Relaxed structures from a DFT study of cyclo[CCHCHCHCH] adsorbed on Si-terminated CoSi2(111)

They can include metastable forms and reference structures, such as a clean host or a free molecule. Learned potentials proposed many of the starting structures, and made any amorphous part.

A slab (C5Co36H4Si72), relaxed in rev-vdW-DF2 with the first 54 atoms held:
117
Lattice="11.3475 0 0 -5.6737 9.8272 0 0 0 27.5" pbc="T T F"
Si 0 2.184 6
Si 3.783 2.184 6
Si 7.565 2.184 6
Si -1.891 5.46 6
Si 1.891 5.46 6
Si 5.674 5.46 6
Si -3.782 8.735 6
Si 0 8.735 6
Si 3.783 8.735 6
Co 1.891 1.092 6.772
Co 5.674 1.092 6.772
Co 9.456 1.092 6.772
Co 0 4.368 6.772
Co 3.783 4.368 6.772
Co 7.565 4.368 6.772
Co -1.891 7.643 6.772
Co 1.891 7.643 6.772
Co 5.674 7.643 6.772
Si 0 0 7.544
Si 3.783 0 7.544
Si 7.565 0 7.544
Si -1.891 3.276 7.544
Si 1.891 3.276 7.544
Si 5.674 3.276 7.544
Si -3.783 6.552 7.544
Si 0 6.552 7.544
Si 3.783 6.552 7.544
Si 1.891 1.092 9.088
Si 5.674 1.092 9.088
Si 9.456 1.092 9.088
Si 0 4.368 9.088
Si 3.783 4.368 9.088
Si 7.565 4.368 9.088
Si -1.891 7.643 9.088
Si 1.891 7.643 9.088
Si 5.674 7.643 9.088
Co 0 0 9.861
Co 3.783 0 9.861
Co 7.565 0 9.861
Co -1.891 3.276 9.861
Co 1.891 3.276 9.861
Co 5.674 3.276 9.861
Co -3.783 6.552 9.861
Co 0 6.552 9.861
Co 3.783 6.552 9.861
Si 0 2.184 10.633
Si 3.783 2.184 10.633
Si 7.565 2.184 10.633
Si -1.891 5.46 10.633
Si 1.891 5.46 10.633
Si 5.674 5.46 10.633
Si -3.782 8.735 10.633
Si 0 8.735 10.633
Si 3.783 8.735 10.633
Si -1.861 3.252 12.186
Si 1.915 3.261 12.196
Si 5.709 3.251 12.191
Si -3.751 6.527 12.188
Si 0.031 6.533 12.191
Si 3.804 6.534 12.193
Si -5.648 9.81 12.193
Si -1.855 9.81 12.191
Si 1.924 9.808 12.185
Co 0.023 2.168 12.949
Co 3.809 2.171 12.934
Co -1.861 5.436 12.945
Co 1.911 5.446 12.947
Co 5.695 5.438 12.928
Co -3.749 8.716 12.927
Co 0.035 8.72 12.944
Co 3.803 8.718 12.941
Co 7.596 2.158 12.951
Si 1.912 1.079 13.7
Si 5.697 1.081 13.703
Si 9.482 1.073 13.727
Si 7.585 4.347 13.679
Si 0.018 4.35 13.731
Si 3.797 4.356 13.71
Si -1.864 7.627 13.7
Si 1.913 7.633 13.733
Si 5.693 7.63 13.686
Si 3.815 2.176 15.246
Si 5.685 5.443 15.24
Si -3.729 8.711 15.23
Si 7.614 2.15 15.26
Si 0.024 2.177 15.273
Si -1.862 5.459 15.265
Si 1.892 5.471 15.266
Si 0.006 8.716 15.251
Si 3.792 8.709 15.254
Co 9.536 1.038 16.045
Co 1.936 1.089 16.003
Co 5.708 1.077 16.001
Co 0.007 4.352 16.048
Co 3.779 4.365 16.013
Co 7.586 4.36 15.957
Co -1.865 7.632 16.013
Co 5.702 7.619 15.978
Co 1.906 7.677 16.057
Si 5.673 3.279 16.636
Si -5.565 9.778 16.602
Si 1.903 3.268 16.699
Si 9.449 3.268 16.744
Si -3.772 6.535 16.671
Si 0.022 6.542 16.711
Si 3.797 6.545 16.679
Si -1.867 9.826 16.681
Si 7.535 0.021 16.839
C 8.746 0.89 18.014
C 8.808 2.314 18.494
H 4.32 8.986 18.635
C 9.819 0.235 18.687
H 7.881 2.873 18.655
C 9.857 2.365 19.49
C 10.475 1.134 19.578
H -1.211 3.266 20.034
H -0.01 0.887 20.194

A slab (C5Co36H4Si72), relaxed in rev-vdW-DF2 with the first 54 atoms held:
117
Lattice="11.3475 0 0 -5.6737 9.8272 0 0 0 27.5" pbc="T T F"
Si 0 2.184 6
Si 3.783 2.184 6
Si 7.565 2.184 6
Si -1.891 5.46 6
Si 1.891 5.46 6
Si 5.674 5.46 6
Si -3.782 8.735 6
Si 0 8.735 6
Si 3.783 8.735 6
Co 1.891 1.092 6.772
Co 5.674 1.092 6.772
Co 9.456 1.092 6.772
Co 0 4.368 6.772
Co 3.783 4.368 6.772
Co 7.565 4.368 6.772
Co -1.891 7.643 6.772
Co 1.891 7.643 6.772
Co 5.674 7.643 6.772
Si 0 0 7.544
Si 3.783 0 7.544
Si 7.565 0 7.544
Si -1.891 3.276 7.544
Si 1.891 3.276 7.544
Si 5.674 3.276 7.544
Si -3.783 6.552 7.544
Si 0 6.552 7.544
Si 3.783 6.552 7.544
Si 1.891 1.092 9.088
Si 5.674 1.092 9.088
Si 9.456 1.092 9.088
Si 0 4.368 9.088
Si 3.783 4.368 9.088
Si 7.565 4.368 9.088
Si -1.891 7.643 9.088
Si 1.891 7.643 9.088
Si 5.674 7.643 9.088
Co 0 0 9.861
Co 3.783 0 9.861
Co 7.565 0 9.861
Co -1.891 3.276 9.861
Co 1.891 3.276 9.861
Co 5.674 3.276 9.861
Co -3.783 6.552 9.861
Co 0 6.552 9.861
Co 3.783 6.552 9.861
Si 0 2.184 10.633
Si 3.783 2.184 10.633
Si 7.565 2.184 10.633
Si -1.891 5.46 10.633
Si 1.891 5.46 10.633
Si 5.674 5.46 10.633
Si -3.782 8.735 10.633
Si 0 8.735 10.633
Si 3.783 8.735 10.633
Si -1.862 3.263 12.192
Si 1.924 3.268 12.186
Si 5.701 3.266 12.184
Si -3.751 6.527 12.193
Si 0.027 6.529 12.195
Si 3.811 6.532 12.192
Si -5.64 9.814 12.187
Si -1.859 9.821 12.191
Si 1.915 9.816 12.191
Co 0.032 2.176 12.943
Co 3.813 2.181 12.948
Co 7.585 2.177 12.941
Co -1.866 5.438 12.948
Co 5.704 5.442 12.944
Co -3.749 8.716 12.929
Co 0.022 8.719 12.935
Co 3.808 8.727 12.929
Co 1.916 5.445 12.951
Si 1.919 1.082 13.677
Si 5.691 1.081 13.7
Si 9.476 1.088 13.698
Si 0.026 4.353 13.729
Si 3.804 4.364 13.727
Si 7.582 4.353 13.733
Si -1.868 7.624 13.711
Si 1.912 7.632 13.702
Si 5.695 7.631 13.689
Si 7.596 2.164 15.247
Si -3.753 8.715 15.239
Si 0.008 8.731 15.246
Si 3.796 8.76 15.231
Si 0.005 2.174 15.262
Si 3.805 2.211 15.257
Si -1.885 5.418 15.268
Si 1.902 5.449 15.273
Si 5.708 5.446 15.256
Co 1.906 1.079 15.956
Co 5.683 1.097 15.999
Co 9.47 1.089 16.009
Co 0.027 4.348 16.047
Co 3.804 4.437 16.045
Co -1.87 7.606 16.014
Co 5.697 7.649 15.983
Co 1.889 7.652 16.007
Co 7.543 4.33 16.056
Si 3.784 6.647 16.606
Si -1.881 9.798 16.63
Si 7.564 0 16.68
Si 1.914 3.245 16.739
Si -1.884 3.276 16.709
Si -3.773 6.544 16.681
Si 0.013 6.543 16.704
Si -5.655 9.823 16.669
Si 5.679 3.211 16.837
C 4.318 3.823 18.009
C 3.054 3.166 18.492
H 5.187 5.775 18.62
H 3.033 2.085 18.662
C 4.338 5.09 18.666
C 2.478 4.058 19.477
C 3.229 5.213 19.554
H 1.556 3.852 20.02
H 3.003 6.091 20.157

A slab (C5Co36H4Si72), relaxed in rev-vdW-DF2 with the first 54 atoms held:
117
Lattice="11.3475 0 0 -5.6737 9.8272 0 0 0 27.5" pbc="T T F"
Si 0 2.184 6
Si 3.783 2.184 6
Si 7.565 2.184 6
Si -1.891 5.46 6
Si 1.891 5.46 6
Si 5.674 5.46 6
Si -3.782 8.735 6
Si 0 8.735 6
Si 3.783 8.735 6
Co 1.891 1.092 6.772
Co 5.674 1.092 6.772
Co 9.456 1.092 6.772
Co 0 4.368 6.772
Co 3.783 4.368 6.772
Co 7.565 4.368 6.772
Co -1.891 7.643 6.772
Co 1.891 7.643 6.772
Co 5.674 7.643 6.772
Si 0 0 7.544
Si 3.783 0 7.544
Si 7.565 0 7.544
Si -1.891 3.276 7.544
Si 1.891 3.276 7.544
Si 5.674 3.276 7.544
Si -3.783 6.552 7.544
Si 0 6.552 7.544
Si 3.783 6.552 7.544
Si 1.891 1.092 9.088
Si 5.674 1.092 9.088
Si 9.456 1.092 9.088
Si 0 4.368 9.088
Si 3.783 4.368 9.088
Si 7.565 4.368 9.088
Si -1.891 7.643 9.088
Si 1.891 7.643 9.088
Si 5.674 7.643 9.088
Co 0 0 9.861
Co 3.783 0 9.861
Co 7.565 0 9.861
Co -1.891 3.276 9.861
Co 1.891 3.276 9.861
Co 5.674 3.276 9.861
Co -3.783 6.552 9.861
Co 0 6.552 9.861
Co 3.783 6.552 9.861
Si 0 2.184 10.633
Si 3.783 2.184 10.633
Si 7.565 2.184 10.633
Si -1.891 5.46 10.633
Si 1.891 5.46 10.633
Si 5.674 5.46 10.633
Si -3.782 8.735 10.633
Si 0 8.735 10.633
Si 3.783 8.735 10.633
Si -1.857 3.252 12.191
Si 1.921 3.252 12.186
Si 5.697 3.262 12.196
Si -3.762 6.535 12.193
Si 0.031 6.528 12.188
Si 3.813 6.533 12.191
Si -5.641 9.809 12.185
Si -1.866 9.811 12.193
Si 1.928 9.811 12.191
Co 3.805 2.169 12.949
Co 7.591 2.172 12.933
Co -1.871 5.439 12.928
Co 1.92 5.437 12.945
Co 5.693 5.447 12.947
Co -3.763 8.719 12.941
Co 0.034 8.717 12.927
Co 3.817 8.721 12.944
Co 0.03 2.159 12.95
Si 1.916 1.074 13.728
Si 5.694 1.08 13.7
Si 9.479 1.081 13.702
Si 0.019 4.348 13.678
Si 3.8 4.351 13.731
Si 7.578 4.357 13.709
Si -1.872 7.631 13.686
Si 1.918 7.628 13.7
Si 5.695 7.635 13.734
Si 7.596 2.178 15.246
Si -1.881 5.445 15.239
Si 0.053 8.713 15.23
Si 0.049 2.151 15.259
Si 3.806 2.179 15.273
Si 1.919 5.46 15.265
Si 5.673 5.474 15.267
Si -3.773 8.711 15.254
Si 3.788 8.718 15.251
Co 1.97 1.04 16.046
Co 5.717 1.091 16.003
Co 9.489 1.079 16.001
Co 0.018 4.362 15.956
Co 3.788 4.354 16.048
Co 7.56 4.367 16.013
Co -1.864 7.621 15.979
Co 1.917 7.634 16.013
Co 5.688 7.68 16.058
Si -1.894 3.281 16.635
Si -1.783 9.78 16.602
Si 7.589 0.001 16.681
Si 1.882 3.271 16.742
Si 5.684 3.269 16.699
Si -3.769 6.547 16.68
Si 0.01 6.537 16.67
Si 3.804 6.543 16.711
Si 11.317 0.024 16.841
C 1.178 0.9 18.013
C 1.234 2.325 18.492
H -3.239 9.003 18.637
C 2.257 0.252 18.685
H 0.304 2.881 18.652
C 2.284 2.383 19.486
C 2.909 1.155 19.573
H 2.56 3.286 20.029
H 3.776 0.915 20.186

A slab (C5Co36H4Si72), relaxed in rev-vdW-DF2 with the first 54 atoms held:
117
Lattice="11.3475 0 0 -5.6737 9.8272 0 0 0 27.5" pbc="T T F"
Si 0 2.184 6
Si 3.783 2.184 6
Si 7.565 2.184 6
Si -1.891 5.46 6
Si 1.891 5.46 6
Si 5.674 5.46 6
Si -3.782 8.735 6
Si 0 8.735 6
Si 3.783 8.735 6
Co 1.891 1.092 6.772
Co 5.674 1.092 6.772
Co 9.456 1.092 6.772
Co 0 4.368 6.772
Co 3.783 4.368 6.772
Co 7.565 4.368 6.772
Co -1.891 7.643 6.772
Co 1.891 7.643 6.772
Co 5.674 7.643 6.772
Si 0 0 7.544
Si 3.783 0 7.544
Si 7.565 0 7.544
Si -1.891 3.276 7.544
Si 1.891 3.276 7.544
Si 5.674 3.276 7.544
Si -3.783 6.552 7.544
Si 0 6.552 7.544
Si 3.783 6.552 7.544
Si 1.891 1.092 9.088
Si 5.674 1.092 9.088
Si 9.456 1.092 9.088
Si 0 4.368 9.088
Si 3.783 4.368 9.088
Si 7.565 4.368 9.088
Si -1.891 7.643 9.088
Si 1.891 7.643 9.088
Si 5.674 7.643 9.088
Co 0 0 9.861
Co 3.783 0 9.861
Co 7.565 0 9.861
Co -1.891 3.276 9.861
Co 1.891 3.276 9.861
Co 5.674 3.276 9.861
Co -3.783 6.552 9.861
Co 0 6.552 9.861
Co 3.783 6.552 9.861
Si 0 2.184 10.633
Si 3.783 2.184 10.633
Si 7.565 2.184 10.633
Si -1.891 5.46 10.633
Si 1.891 5.46 10.633
Si 5.674 5.46 10.633
Si -3.782 8.735 10.633
Si 0 8.735 10.633
Si 3.783 8.735 10.633
Si 1.912 3.25 12.188
Si -1.867 3.275 12.195
Si 5.698 3.253 12.188
Si -3.748 6.535 12.197
Si 0.02 6.537 12.184
Si 3.806 6.532 12.186
Si -5.631 9.802 12.191
Si -1.864 9.803 12.185
Si 1.912 9.807 12.193
Co 0.015 2.163 12.922
Co 3.802 2.162 12.938
Co 7.589 2.171 12.934
Co 1.909 5.436 12.934
Co 5.693 5.44 12.93
Co 3.816 8.721 12.928
Co -1.863 5.46 12.972
Co -3.744 8.713 12.959
Co 0.018 8.717 12.96
Si 1.906 1.079 13.701
Si 5.687 1.074 13.699
Si 9.473 1.078 13.701
Si 0.019 4.349 13.704
Si 3.802 4.349 13.693
Si 7.587 4.357 13.703
Si 1.913 7.625 13.666
Si 5.703 7.629 13.7
Si -1.865 7.637 13.774
Si 0.005 2.167 15.23
Si 7.57 2.172 15.245
Si 1.932 5.411 15.242
Si 5.674 5.43 15.229
Si 3.811 8.719 15.235
Si 3.79 2.172 15.252
Si -1.844 5.48 15.301
Si -3.735 8.733 15.278
Si 0.007 8.692 15.287
Co 1.925 7.594 15.939
Co 1.884 1.088 15.999
Co 5.67 1.062 15.992
Co 9.461 1.08 16.008
Co 0.018 4.335 16.006
Co 3.81 4.344 16.006
Co 7.588 4.353 16.003
Co 5.697 7.638 16.002
Co -1.863 7.671 16.162
Si 7.525 6.509 16.585
Si 1.906 9.803 16.603
Si 5.693 3.249 16.677
Si -1.88 3.259 16.677
Si 1.902 3.26 16.674
Si 3.806 6.536 16.667
Si 5.668 9.826 16.67
Si 3.734 0.088 16.795
Si 0.092 6.444 16.787
C -0.603 7.411 18.232
C -2.005 7.794 18.283
H -2.778 7.111 18.656
C -2.027 9.213 18.77
C 0.149 8.449 18.874
H 1.229 8.424 19.005
C -0.687 9.492 19.227
H -2.909 9.644 19.251
H 5.298 0.609 19.673

A slab (C5Co36H4Si72), relaxed in rev-vdW-DF2 with the first 54 atoms held:
117
Lattice="11.3475 0 0 -5.6737 9.8272 0 0 0 27.5" pbc="T T F"
Si 0 2.184 6
Si 3.783 2.184 6
Si 7.565 2.184 6
Si -1.891 5.46 6
Si 1.891 5.46 6
Si 5.674 5.46 6
Si -3.782 8.735 6
Si 0 8.735 6
Si 3.783 8.735 6
Co 1.891 1.092 6.772
Co 5.674 1.092 6.772
Co 9.456 1.092 6.772
Co 0 4.368 6.772
Co 3.783 4.368 6.772
Co 7.565 4.368 6.772
Co -1.891 7.643 6.772
Co 1.891 7.643 6.772
Co 5.674 7.643 6.772
Si 0 0 7.544
Si 3.783 0 7.544
Si 7.565 0 7.544
Si -1.891 3.276 7.544
Si 1.891 3.276 7.544
Si 5.674 3.276 7.544
Si -3.783 6.552 7.544
Si 0 6.552 7.544
Si 3.783 6.552 7.544
Si 1.891 1.092 9.088
Si 5.674 1.092 9.088
Si 9.456 1.092 9.088
Si 0 4.368 9.088
Si 3.783 4.368 9.088
Si 7.565 4.368 9.088
Si -1.891 7.643 9.088
Si 1.891 7.643 9.088
Si 5.674 7.643 9.088
Co 0 0 9.861
Co 3.783 0 9.861
Co 7.565 0 9.861
Co -1.891 3.276 9.861
Co 1.891 3.276 9.861
Co 5.674 3.276 9.861
Co -3.783 6.552 9.861
Co 0 6.552 9.861
Co 3.783 6.552 9.861
Si 0 2.184 10.633
Si 3.783 2.184 10.633
Si 7.565 2.184 10.633
Si -1.891 5.46 10.633
Si 1.891 5.46 10.633
Si 5.674 5.46 10.633
Si -3.782 8.735 10.633
Si 0 8.735 10.633
Si 3.783 8.735 10.633
Si 1.921 3.25 12.196
Si -1.864 3.254 12.192
Si 5.699 3.251 12.192
Si -3.757 6.538 12.189
Si 0.034 6.537 12.189
Si 3.81 6.542 12.191
Si -5.648 9.817 12.185
Si -1.86 9.812 12.193
Si 1.921 9.815 12.184
Co 3.809 2.16 12.948
Co 7.585 2.164 12.944
Co -1.865 5.45 12.93
Co 1.922 5.439 12.932
Co 5.694 5.439 12.929
Co -3.76 8.727 12.942
Co 0.032 8.724 12.944
Co 3.804 8.73 12.947
Co 0.026 2.167 12.951
Si 1.907 1.076 13.73
Si 5.699 1.074 13.734
Si 9.475 1.085 13.726
Si 3.802 4.346 13.71
Si 0.022 4.355 13.702
Si 7.586 4.351 13.691
Si -1.87 7.637 13.7
Si 1.918 7.629 13.701
Si 5.689 7.632 13.675
Si 5.689 5.436 15.239
Si -1.861 5.48 15.233
Si 1.926 5.45 15.245
Si 0.009 8.712 15.25
Si 3.816 2.137 15.267
Si 0.029 2.169 15.275
Si 7.568 2.166 15.256
Si -3.744 8.721 15.261
Si 3.802 8.758 15.256
Co 1.903 1.067 16.047
Co 9.47 1.156 16.042
Co 3.801 4.326 16.013
Co 0.042 4.373 16.006
Co 7.58 4.368 15.985
Co -1.866 7.636 16.012
Co 1.919 7.643 15.999
Co 5.698 7.628 15.953
Co 5.731 1.05 16.058
Si -1.859 3.367 16.607
Si 3.802 6.519 16.626
Si 1.906 3.262 16.698
Si 5.694 3.264 16.686
Si -3.774 6.541 16.67
Si 0.028 6.548 16.682
Si -1.871 9.823 16.711
Si 5.679 9.795 16.737
Si 1.914 9.757 16.837
C 8.947 0.54 18.01
C 4.537 9.705 18.487
H 8.077 2.486 18.637
H 4.556 8.622 18.647
C 8.921 1.796 18.685
C 10.784 0.759 19.484
C 10.029 1.91 19.574
H 0.357 0.547 20.026
H -1.097 2.78 20.19
